Relaxed structures: GaAs/Al0.3125Ga0.6875As on AlAs0.875P0.125(001)

Each layer is strained to the substrate's lattice, and an alloy is one quasirandom cell.

Bulk Al0.3125Ga0.6875As, strained in its (001) plane (5 Al, 16 As and 11 Ga atoms), relaxed in r2SCAN+rVV10:
32
Lattice="7.9762 0 0 0 7.9762 0 0 0 11.3353" pbc="T T T"
Al 3.991 0 0.713
Ga 3.989 3.99 0.708
Al 7.974 3.989 0.704
Al 7.974 7.975 0.708
As 1.994 0 2.125
As 5.983 0 2.127
As 1.992 3.988 2.125
As 5.984 3.987 2.127
Ga 1.996 1.994 3.548
Al 5.981 1.993 3.545
Ga 1.996 5.982 3.546
Ga 5.981 5.981 3.544
As 3.99 1.994 4.962
As 7.974 1.995 4.961
As -0.001 5.981 4.959
As 3.989 5.982 4.961
Ga 0.002 3.989 6.376
Ga 3.986 3.989 6.376
Ga 0.002 7.975 6.376
Ga 3.986 7.975 6.376
As 1.995 0.001 7.794
As 5.981 -0.001 7.791
As 1.994 3.988 7.792
As 5.982 3.988 7.789
Al 1.993 1.996 9.208
Ga 5.981 1.995 9.207
Ga 1.994 5.981 9.204
Ga 5.982 5.98 9.207
As 0.001 1.994 10.627
As 3.986 1.992 10.627
As 0.002 5.983 10.626
As 3.987 5.985 10.626

A superlattice of the two layers (9 Al, 48 As and 39 Ga atoms), relaxed in r2SCAN:
96
Lattice="7.9762 0 0 0 7.9762 0 0 0 33.987" pbc="T T T"
Ga 0.002 0.001 0.705
Ga 3.986 0 0.706
Ga 0.002 3.988 0.706
Ga 3.987 3.988 0.706
As 5.982 0 2.121
As 1.994 3.989 2.123
As 5.982 3.988 2.121
As 1.994 7.975 2.123
Ga 1.994 1.994 3.537
Ga 5.982 1.994 3.537
Ga 1.994 5.982 3.539
Ga 5.982 5.982 3.537
As 0 1.994 4.953
As 3.988 1.994 4.953
As 0 5.982 4.954
As 3.988 5.982 4.954
Ga 0 0 6.369
Ga 3.988 0 6.369
Ga 0 3.988 6.369
Ga 3.988 3.988 6.369
As 1.994 0 7.785
As 5.982 0 7.785
As 1.994 3.988 7.785
As 5.982 3.988 7.785
Ga 1.994 1.994 9.201
Ga 5.982 1.994 9.201
Ga 1.994 5.982 9.201
Ga 5.982 5.982 9.201
As 0 1.994 10.616
As 3.988 1.994 10.616
As 0 5.982 10.616
As 3.988 5.982 10.616
Ga 0 0 12.033
Ga 3.988 0 12.031
Ga 0 3.988 12.032
Ga 3.988 3.988 12.031
As 1.995 0 13.447
As 5.981 0 13.447
As 1.994 3.988 13.445
As 5.982 3.988 13.445
Ga 1.995 1.995 14.862
Ga 5.982 1.995 14.862
Ga 1.995 5.981 14.86
Ga 5.982 5.981 14.862
As 0 1.994 16.281
As 3.988 1.991 16.282
As 0.002 5.983 16.279
As 3.987 5.984 16.28
Ga 3.987 3.989 17.696
Al 7.975 3.99 17.69
Al 0 7.975 17.695
Al 3.989 7.975 17.7
As 1.993 0 19.11
As 5.983 0.002 19.111
As 1.991 3.988 19.111
As 5.985 3.985 19.111
Ga 1.995 1.994 20.534
Al 5.981 1.993 20.529
Ga 1.996 5.982 20.53
Ga 5.981 5.981 20.529
As 3.99 1.994 21.946
As 7.973 1.995 21.945
As -0.001 5.981 21.944
As 3.989 5.982 21.945
Ga 0.002 3.989 23.361
Ga 3.986 3.989 23.361
Ga 0.002 7.975 23.361
Ga 3.987 7.975 23.361
As 1.995 0.002 24.779
As 5.981 0 24.777
As 1.994 3.987 24.777
As 5.982 3.988 24.776
Al 1.993 1.996 26.193
Ga 5.981 1.995 26.193
Ga 1.994 5.981 26.189
Ga 5.982 5.981 26.192
As 0.002 1.994 27.611
As 3.985 1.991 27.611
As 0.002 5.983 27.61
As 3.987 5.985 27.61
Al 3.991 0 29.031
Al 7.974 -0.001 29.026
Ga 3.989 3.99 29.026
Al 7.973 3.989 29.021
As 1.994 0 30.44
As 5.983 0.001 30.443
As 1.99 3.988 30.44
As 5.984 3.987 30.443
Ga 1.995 1.994 31.863
Al 5.98 1.993 31.859
Ga 1.996 5.982 31.86
Ga 5.981 5.981 31.861
As 3.99 1.994 33.276
As 7.974 1.995 33.275
As 0.001 5.981 33.276
As 3.988 5.982 33.277
